Relaxed structures from a DFT study of the aqueous equilibrium [Y(H2O)8]³⁺ + C2O4²⁻ ⇌ [Y(C2O4)(H2O)7]⁺ + H2O; ligand, in any protonation state: oxalate

They can include metastable forms and fragments. Learned potentials proposed many of the starting structures.

A dissolved species (2 C, 12 H, 10 O and 1 Y atoms, charge +1, singlet), relaxed in B3LYP-D4 in a continuum of water:
25
pbc="F F F"
Y -0.106 -0.12 -0.047
O 0.904 0.472 1.932
C 1.286 1.674 2.147
O 1.881 2.078 3.151
C 0.937 2.679 0.991
O 0.34 2.149 -0.006
O 1.246 3.871 1.106
O -2.289 0.884 0.08
O -1.458 -1.817 -1.165
O -1.358 -1.243 1.714
O 2.164 0.049 -0.882
O -0.457 0.644 -2.327
O 1.054 -2.224 0.211
H -0.884 -1.373 2.55
H 0.607 -2.899 0.747
H 2.467 -0.587 -1.549
H -2.534 1.531 -0.601
H -0.346 -0.005 -3.04
H -2.084 -1.522 -1.845
H -3.059 0.302 0.183
H -1.743 -2.106 1.492
H 2.397 0.924 -1.23
H 0.062 1.419 -2.595
H -0.996 -2.579 -1.548
H 1.97 -2.2 0.529

A dissolved species (2 C, 14 H, 11 O and 1 Y atoms, charge +1, singlet), relaxed in B3LYP-D4 in a continuum of water:
28
pbc="F F F"
Y -0.082 0.135 0.092
O 1.535 -1.576 -0.119
C 1.333 -2.583 -0.874
O 2.095 -3.548 -1.025
C -0.022 -2.538 -1.664
O -0.736 -1.506 -1.432
O -0.309 -3.462 -2.436
O 1.778 0.457 1.628
O -0.471 -1.591 1.79
O -1.105 1.362 1.949
O 0.53 2.579 0.155
O -2.506 -0.379 0.336
O -1.305 1.46 -1.608
O 1.412 0.613 -1.797
H 2.555 -0.074 1.391
H 2.114 1.327 1.895
H -1.171 -1.453 2.447
H 0.309 -1.876 2.292
H -0.59 2.13 2.24
H -1.354 0.884 2.756
H 0.151 3.033 -0.614
H 1.479 2.783 0.128
H -3.104 0.38 0.418
H -2.81 -0.868 -0.446
H -2.194 1.738 -1.333
H -1.446 0.952 -2.424
H 1.683 1.528 -1.969
H 2.231 0.094 -1.777

A dissolved species (2 C, 10 H, 9 O and 1 Y atoms, charge +1, singlet), relaxed in B3LYP-D4 in a continuum of water:
22
pbc="F F F"
Y 0.003 -0.066 -0.096
O -0.741 1.809 0.977
C -0.141 2.253 2.019
O -0.451 3.259 2.662
C 1.094 1.39 2.465
O 1.322 0.375 1.717
O 1.744 1.72 3.46
O 2.201 -0.527 -0.89
O -0.338 -1.486 -2.019
O 0.046 1.528 -1.846
O -2.364 -0.288 -0.136
O -0.156 -2.131 1.046
H -1.187 -1.447 -2.489
H -0.515 -2.936 0.641
H -2.927 0.487 0.018
H 2.914 -0.679 -0.25
H -0.519 2.316 -1.803
H 2.347 -1.152 -1.618
H -2.825 -0.838 -0.79
H 0.072 1.258 -2.778
H -0.118 -2.429 -1.951
H 0.539 -2.417 1.66

A dissolved species (2 C, 16 H, 12 O and 1 Y atoms, charge +1, singlet), relaxed in B3LYP-D4 in a continuum of water:
31
pbc="F F F"
Y -0.415 0.13 -0.301
O 1.797 -0.59 -0.241
C 2.376 -1.325 0.626
O 2.254 -2.562 0.703
C 3.214 -0.573 1.693
O 2.602 0.379 2.275
O 4.381 -0.948 1.91
O 1.067 1.959 0.564
O -1.695 2.166 0.158
O -0.513 -2.283 0.089
O -2.252 0.019 -1.909
O 0.186 -1.099 -2.423
O 0.28 1.669 -2.049
O -2.516 -0.49 0.844
O -0.116 -0.053 2.118
H 0.64 2.633 1.115
H 1.73 1.521 1.149
H -1.442 2.95 -0.355
H -2.66 2.108 0.083
H 0.388 -2.636 0.264
H -1.049 -2.524 0.86
H -2.971 0.658 -1.779
H -2.011 0.091 -2.846
H -0.362 -1.876 -2.615
H 1.062 -1.456 -2.2
H 1.023 2.213 -1.739
H 0.589 1.229 -2.858
H -2.713 0.002 1.657
H -3.345 -0.498 0.34
H -0.368 -0.901 2.514
H 0.837 0.086 2.352

A dissolved species with 12 outer waters (2 C, 36 H, 22 O and 1 Y atoms, charge +1, singlet), relaxed in B3LYP-D4 in a continuum of water:
61
pbc="F F F"
Y 0.366 0.172 -0.579
O 1.886 0.729 1.19
C 2.199 1.936 1.43
O 2.919 2.341 2.357
C 1.596 2.968 0.427
O 0.724 2.473 -0.364
O 1.985 4.143 0.441
O -1.879 0.976 -1.082
O -0.739 -1.637 -1.827
O -0.838 -0.046 1.422
O 2.634 0.125 -1.453
O 0.444 0.902 -2.93
O 1.221 -1.963 0.057
H -0.518 -0.629 2.165
H 0.615 -2.602 0.505
H 3.293 -0.346 -0.919
H -2.076 1.932 -1.272
H -0.338 0.613 -3.439
H -1.248 -1.309 -2.611
H -2.587 0.643 -0.485
H -1.813 -0.16 1.367
H 2.745 -0.197 -2.361
H 0.473 1.876 -3.043
H -0.143 -2.331 -2.147
H 2.043 -1.93 0.609
O -0.531 -3.641 1.351
H -1.375 -3.467 0.862
H -0.4 -4.601 1.338
O -4.372 -4.598 -1.308
H -4.809 -4.247 -2.1
H -3.943 -5.415 -1.611
O -2.094 -0.149 -3.596
H -2.352 0.337 -2.782
H -2.901 -0.302 -4.108
O -0.133 -1.761 3.355
H 0.806 -1.761 3.656
H -0.226 -2.545 2.771
O -2.401 3.537 -1.781
H -3.065 3.547 -2.487
H -1.543 3.743 -2.227
O 3.435 -1.49 1.563
H 3.046 -0.587 1.52
H 3.231 -1.769 2.483
O -2.642 -2.809 -0.137
H -3.237 -3.449 -0.596
H -2.035 -2.448 -0.821
O 3.307 0.829 4.605
H 3.2 1.337 3.761
H 4.25 0.895 4.82
O 2.516 -1.726 4.178
H 2.777 -2.285 4.925
H 2.819 -0.807 4.403
O 1.976 5.694 -1.898
H 1.6 6.565 -1.7
H 1.943 5.202 -1.044
O 0.177 3.685 -2.673
H 0.372 3.325 -1.768
H 0.743 4.485 -2.701
O -3.449 -0.38 0.707
H -4.304 -0.295 1.153
H -3.348 -1.327 0.432

A dissolved species with 12 outer waters (2 C, 38 H, 23 O and 1 Y atoms, charge +1, singlet), relaxed in B3LYP-D4 in a continuum of water:
64
pbc="F F F"
Y 0.278 0.183 0.146
O 1.652 -1.802 0.042
C 1.413 -2.711 -0.813
O 2.22 -3.572 -1.203
C -0.02 -2.656 -1.413
O -0.621 -1.551 -1.226
O -0.483 -3.646 -2.004
O 2.153 0.424 1.602
O -0.332 -1.361 1.911
O -0.563 1.656 2.006
O 1.038 2.646 -0.037
O -2.165 0.153 0.457
O -0.867 1.4 -1.77
O 1.916 0.315 -1.631
H 3.061 0.131 1.329
H 2.254 1.293 2.044
H -0.871 -0.977 2.639
H 0.428 -1.821 2.327
H 0.124 2.14 2.504
H -1.106 1.16 2.659
H 0.226 3.185 -0.114
H 1.578 2.86 -0.832
H -2.646 0.958 0.22
H -2.757 -0.599 0.211
H -1.347 2.125 -1.316
H -1.564 0.818 -2.163
H 2.219 1.186 -1.972
H 2.7 -0.277 -1.642
O 0.217 2.741 -3.951
H -0.315 3.541 -4.084
H -0.223 2.261 -3.208
O -3.195 -3.858 -1.646
H -2.232 -3.762 -1.857
H -3.649 -3.748 -2.495
O -3.939 -1.85 0.021
H -4.755 -1.496 -0.367
H -3.666 -2.596 -0.579
O 4.124 -1.449 -1.606
H 3.698 -2.328 -1.52
H 4.77 -1.531 -2.324
O -1.672 3.324 0.09
H -1.5 2.848 0.933
H -2.199 4.105 0.31
O -4.065 -1.642 2.806
H -4.04 -1.772 1.829
H -4.97 -1.355 2.998
O 2.405 2.896 -2.392
H 1.708 2.996 -3.089
H 3.205 3.341 -2.707
O -2.019 -0.053 3.639
H -1.933 -0.145 4.599
H -2.824 -0.573 3.379
O -2.533 -0.513 -2.819
H -3.396 -0.555 -2.381
H -1.944 -1.079 -2.263
O 4.643 -0.346 0.862
H 4.981 -1.035 1.453
H 4.543 -0.787 -0.015
O 1.847 3.001 2.537
H 1.721 3.183 1.578
H 2.396 3.714 2.894
O 2.068 -2.672 2.611
H 2.192 -2.39 1.677
H 2.633 -2.076 3.124
